Relaxed structures from a DFT study of these cases:
- Pt (Fm-3m)
- pseudomorphic Pt on Au(111)

They can include metastable forms and reference structures, such as a clean host or a free molecule. Learned potentials proposed many of the starting structures, and made any amorphous part.

Whole layers (Au8Pt), relaxed in r2SCAN+rVV10 with the first 2 atoms held:
9
Lattice="2.8996 0 0 1.4498 2.5112 0 0 0 38.6" pbc="T T F"
Au 1.45 0.837 2
Au 2.9 1.674 4.367
Au 2.9 0.001 6.729
Au 1.45 0.839 9.102
Au 2.9 1.676 11.476
Au 2.9 0.001 13.851
Au 1.45 0.837 16.215
Au 2.9 1.674 18.558
Pt 1.45 2.51 20.827

Whole layers (Au8Pt), relaxed in r2SCAN+rVV10 with the first 2 atoms held:
9
Lattice="2.8996 0 0 1.4498 2.5112 0 0 0 38.6" pbc="T T F"
Au 1.45 0.837 2
Au 2.9 1.674 4.367
Au 2.898 0.002 6.729
Au 1.448 0.842 9.101
Au 2.897 1.681 11.475
Au 2.898 0.007 13.85
Au 1.449 0.844 16.217
Au 2.899 1.681 18.575
Pt 1.449 0.844 20.863

Whole layers (Au8Pt), relaxed in PBEsol with the first 2 atoms held:
9
Lattice="2.8872 0 0 1.4436 2.5004 0 0 0 38.4352" pbc="T T F"
Au 1.444 0.834 1.992
Au 2.887 1.667 4.349
Au 0 0 6.7
Au 1.444 0.833 9.064
Au 2.887 1.667 11.428
Au 2.887 0 13.793
Au 1.443 0.834 16.147
Au 2.887 1.669 18.48
Pt 2.887 0.002 20.74

Whole layers (Au8Pt), relaxed in rev-vdW-DF2 with the first 2 atoms held:
9
Lattice="2.9225 0 0 1.4612 2.5309 0 0 0 38.9042" pbc="T T F"
Au 1.461 0.844 2.016
Au 2.922 1.687 4.402
Au 2.922 0.001 6.781
Au 1.461 0.845 9.171
Au 2.922 1.689 11.563
Au 2.922 0.001 13.955
Au 1.461 0.845 16.337
Au 2.922 1.688 18.698
Pt 0 0 20.98

Whole layers (Au8Pt), relaxed in RPBE with the first 2 atoms held:
9
Lattice="2.9686 0 0 1.4843 2.5709 0 0 0 39.5179" pbc="T T F"
Au 1.484 0.857 2.048
Au 2.969 1.714 4.471
Au 0 0 6.888
Au 1.484 0.857 9.317
Au 2.969 1.714 11.747
Au 0 0 14.181
Au 1.484 0.857 16.602
Au 2.969 1.714 18.997
Pt 1.484 2.57 21.299

Whole layers (Au8Pt2, net moment 0.7 μB), relaxed in r2SCAN+rVV10 with the first 2 atoms held:
10
Lattice="2.8996 0 0 1.4498 2.5112 0 0 0 38.6" pbc="T T F"
Au 1.45 0.837 2
Au 2.9 1.674 4.367
Au 1.449 2.509 6.728
Au 1.448 0.832 9.102
Au 2.897 1.666 11.473
Au 1.446 2.5 13.849
Au 1.445 0.824 16.219
Au 2.894 1.659 18.565
Pt 1.444 2.495 20.829
Pt 1.444 0.821 23

Whole layers (Au8Pt2, net moment 0.7 μB), relaxed in r2SCAN+rVV10 with the first 2 atoms held:
10
Lattice="2.8996 0 0 1.4498 2.5112 0 0 0 38.6" pbc="T T F"
Au 1.45 0.837 2
Au 2.9 1.674 4.367
Au 1.45 2.511 6.728
Au 1.451 0.836 9.101
Au 2.902 1.672 11.473
Au 1.453 2.508 13.849
Au 1.453 0.833 16.216
Au 2.904 1.67 18.563
Pt 1.454 2.507 20.845
Pt 2.904 1.67 23.028

Whole layers (Au8Pt2), relaxed in PBEsol with the first 2 atoms held:
10
Lattice="2.8872 0 0 1.4436 2.5004 0 0 0 38.4352" pbc="T T F"
Au 1.444 0.834 1.992
Au 2.887 1.667 4.349
Au 1.442 2.497 6.698
Au 1.441 0.826 9.059
Au 2.883 1.655 11.419
Au 1.438 2.485 13.783
Au 1.437 0.815 16.141
Au 2.88 1.647 18.477
Pt 1.435 2.479 20.736
Pt 1.435 0.811 22.911

Whole layers (Au8Pt2), relaxed in rev-vdW-DF2 with the first 2 atoms held:
10
Lattice="2.9225 0 0 1.4612 2.5309 0 0 0 38.9042" pbc="T T F"
Au 1.461 0.844 2.016
Au 2.922 1.687 4.402
Au 1.46 2.529 6.78
Au 1.46 0.84 9.17
Au 2.92 1.681 11.56
Au 1.458 2.523 13.954
Au 1.458 0.834 16.341
Au 2.918 1.677 18.704
Pt 1.457 2.52 20.982
Pt 1.457 0.832 23.173

Whole layers (Au8Pt2, net moment 0.4 μB), relaxed in RPBE with the first 2 atoms held:
10
Lattice="2.9686 0 0 1.4843 2.5709 0 0 0 39.5179" pbc="T T F"
Au 1.484 0.857 2.048
Au 2.969 1.714 4.471
Au 2.969 0.002 6.888
Au 1.486 0.862 9.316
Au 2.972 1.721 11.745
Au 2.973 0.01 14.179
Au 1.489 0.869 16.607
Au 2.974 1.728 19.008
Pt 2.975 0.015 21.306
Pt 1.491 0.872 23.497

Whole layers (Au8Pt3, net moment 1.2 μB), relaxed in r2SCAN+rVV10 with the first 2 atoms held:
11
Lattice="2.8996 0 0 1.4498 2.5112 0 0 0 38.6" pbc="T T F"
Au 1.45 0.837 2
Au 2.9 1.674 4.367
Au 1.449 2.509 6.728
Au 1.448 0.832 9.102
Au 2.897 1.666 11.475
Au 1.446 2.5 13.851
Au 1.445 0.824 16.218
Au 2.894 1.659 18.574
Pt 1.444 2.495 20.844
Pt 1.444 0.821 22.986
Pt 2.894 1.658 25.154

Whole layers (Au8Pt3, net moment 0.8 μB), relaxed in r2SCAN+rVV10 with the first 2 atoms held:
11
Lattice="2.8996 0 0 1.4498 2.5112 0 0 0 38.6" pbc="T T F"
Au 1.45 0.837 2
Au 2.9 1.674 4.367
Au 0 0 6.728
Au 1.45 0.837 9.101
Au 2.899 1.674 11.473
Au 0 0 13.849
Au 1.45 0.837 16.217
Au 2.9 1.675 18.569
Pt 2.9 0.002 20.83
Pt 1.45 0.839 22.986
Pt 2.9 0.002 25.167

Whole layers (Au8Pt3), relaxed in PBEsol with the first 2 atoms held:
11
Lattice="2.8872 0 0 1.4436 2.5004 0 0 0 38.4352" pbc="T T F"
Au 1.444 0.834 1.992
Au 2.887 1.667 4.349
Au 2.89 0.008 6.698
Au 1.449 0.849 9.06
Au 2.895 1.69 11.422
Au 2.897 0.028 13.786
Au 1.455 0.864 16.144
Au 2.899 1.698 18.492
Pt 2.9 0.03 20.757
Pt 1.456 0.863 22.901
Pt 2.9 1.696 25.064

Whole layers (Au8Pt3), relaxed in rev-vdW-DF2 with the first 2 atoms held:
11
Lattice="2.9225 0 0 1.4612 2.5309 0 0 0 38.9042" pbc="T T F"
Au 1.461 0.844 2.016
Au 2.922 1.687 4.402
Au 1.46 2.529 6.78
Au 1.459 0.839 9.172
Au 2.92 1.679 11.563
Au 1.458 2.521 13.958
Au 1.457 0.832 16.345
Au 2.918 1.674 18.722
Pt 1.457 2.518 21.006
Pt 1.457 0.831 23.158
Pt 2.918 1.674 25.333

Whole layers (Au8Pt3), relaxed in RPBE with the first 2 atoms held:
11
Lattice="2.9686 0 0 1.4843 2.5709 0 0 0 39.5179" pbc="T T F"
Au 1.484 0.857 2.048
Au 2.969 1.714 4.471
Au 1.484 2.571 6.887
Au 1.484 0.856 9.318
Au 2.968 1.712 11.749
Au 1.484 2.569 14.184
Au 1.483 0.854 16.611
Au 2.967 1.711 19.028
Pt 1.483 2.568 21.334
Pt 1.483 0.854 23.484
Pt 2.967 1.71 25.661

Whole layers (Au8Pt), relaxed in r2SCAN+rVV10 with the first 2 atoms held:
9
Lattice="2.8996 0 0 1.4498 2.5112 0 0 0 38.6" pbc="T T F"
Au 1.45 0.837 2
Au 2.9 1.674 4.367
Au 0 0 6.729
Au 1.45 0.837 9.102
Au 2.9 1.674 11.479
Au 0 0 13.848
Au 1.45 0.838 16.189
Pt 2.9 1.676 18.464
Au 2.9 0.002 20.765

Whole layers (Au8Pt), relaxed in r2SCAN+rVV10 with the first 2 atoms held:
9
Lattice="2.8996 0 0 1.4498 2.5112 0 0 0 38.6" pbc="T T F"
Au 1.45 0.837 2
Au 2.9 1.674 4.367
Au 1.449 2.51 6.729
Au 1.45 0.834 9.103
Au 2.9 1.67 11.479
Au 1.451 2.505 13.847
Au 1.451 0.829 16.191
Pt 2.901 1.666 18.48
Au 1.451 0.828 20.804

Whole layers (Au8Pt), relaxed in PBEsol with the first 2 atoms held:
9
Lattice="2.8872 0 0 1.4436 2.5004 0 0 0 38.4352" pbc="T T F"
Au 1.444 0.834 1.992
Au 2.887 1.667 4.349
Au 0 0 6.697
Au 1.444 0.834 9.059
Au 2.887 1.667 11.422
Au 2.887 0.001 13.779
Au 1.444 0.834 16.111
Pt 2.887 1.668 18.38
Au 2.887 0.001 20.669

Whole layers (Au8Pt), relaxed in rev-vdW-DF2 with the first 2 atoms held:
9
Lattice="2.9225 0 0 1.4612 2.5309 0 0 0 38.9042" pbc="T T F"
Au 1.461 0.844 2.016
Au 2.922 1.687 4.402
Au 1.461 2.531 6.784
Au 1.461 0.843 9.178
Au 2.922 1.686 11.576
Au 1.461 2.529 13.966
Au 1.46 0.84 16.327
Pt 2.922 1.683 18.617
Au 1.46 2.527 20.931

Whole layers (Au8Pt), relaxed in RPBE with the first 2 atoms held:
9
Lattice="2.9686 0 0 1.4843 2.5709 0 0 0 39.5179" pbc="T T F"
Au 1.484 0.857 2.048
Au 2.969 1.714 4.471
Au 0 0.001 6.888
Au 1.484 0.858 9.319
Au 2.969 1.715 11.756
Au 2.969 0.001 14.184
Au 1.484 0.858 16.579
Pt 2.969 1.715 18.888
Au 2.969 0.001 21.222
